Relaxed crystal structures

HfAuZn (P63/mmc), relaxed in r2SCAN:
{"group": "P6_3/mmc", "cell": {"a": 4.682, "c": 5.652}, "sites": [["Hf", "2c", "1/3", "2/3", 0.25], ["Au", "2d", "1/3", "2/3", 0.75], ["Zn", "2a", 0, 0, 0]]}

NaZnAs (P63/mmc), relaxed in r2SCAN:
{"group": "P6_3/mmc", "cell": {"a": 4.155, "c": 8.698}, "sites": [["Na", "2a", 0, 0, 0], ["Zn", "2c", "1/3", "2/3", 0.25], ["As", "2d", "1/3", "2/3", 0.75]]}

NaAuZn (P4/nmm), relaxed in PBE:
{"group": "P4/nmm", "origin": 2, "cell": {"a": 4.276, "c": 7.239}, "sites": [["Na", "2c", 0.25, 0.25, 0.6445], ["Zn", "2a", 0.75, 0.25, 0], ["Au", "2c", 0.25, 0.25, 0.214]]}

KAuZn (P4/nmm), relaxed in r2SCAN:
{"group": "P4/nmm", "origin": 2, "cell": {"a": 4.8, "c": 6.915}, "sites": [["K", "2c", 0.25, 0.25, 0.6486], ["Zn", "2a", 0.75, 0.25, 0], ["Au", "2c", 0.25, 0.25, 0.1446]]}

RbAuZn (P4/nmm), relaxed in r2SCAN:
{"group": "P4/nmm", "origin": 2, "cell": {"a": 4.903, "c": 7.067}, "sites": [["Rb", "2c", 0.25, 0.25, 0.6447], ["Zn", "2a", 0.75, 0.25, 0], ["Au", "2c", 0.25, 0.25, 0.13]]}

KPtZn (P4/nmm), relaxed in r2SCAN:
{"group": "P4/nmm", "origin": 2, "cell": {"a": 4.573, "c": 6.988}, "sites": [["K", "2c", 0.25, 0.25, 0.6462], ["Zn", "2a", 0.75, 0.25, 0], ["Pt", "2c", 0.25, 0.25, 0.1512]]}

CsAuZn (P4/nmm), relaxed in r2SCAN:
{"group": "P4/nmm", "origin": 2, "cell": {"a": 4.975, "c": 7.431}, "sites": [["Cs", "2c", 0.25, 0.25, 0.6474], ["Zn", "2a", 0.75, 0.25, 0], ["Au", "2c", 0.25, 0.25, 0.1176]]}

NaPtZn (P4/nmm), relaxed in r2SCAN:
{"group": "P4/nmm", "origin": 2, "cell": {"a": 4.107, "c": 6.955}, "sites": [["Na", "2c", 0.25, 0.25, 0.6458], ["Zn", "2a", 0.75, 0.25, 0], ["Pt", "2c", 0.25, 0.25, 0.2084]]}

RbAgZn (P4/nmm), relaxed in PBE:
{"group": "P4/nmm", "origin": 2, "cell": {"a": 4.964, "c": 7.93}, "sites": [["Rb", "2c", 0.25, 0.25, 0.6686], ["Zn", "2a", 0.75, 0.25, 0], ["Ag", "2c", 0.25, 0.25, 0.1292]]}

NaZnSn (P4/nmm), relaxed in PBE:
{"group": "P4/nmm", "origin": 2, "cell": {"a": 4.245, "c": 8.153}, "sites": [["Na", "2c", 0.25, 0.25, 0.6357], ["Zn", "2a", 0.75, 0.25, 0], ["Sn", "2c", 0.25, 0.25, 0.2257]]}

KZnSn (P4/nmm), relaxed in r2SCAN:
{"group": "P4/nmm", "origin": 2, "cell": {"a": 4.658, "c": 8.141}, "sites": [["K", "2c", 0.25, 0.25, 0.6627], ["Zn", "2a", 0.75, 0.25, 0], ["Sn", "2c", 0.25, 0.25, 0.1838]]}
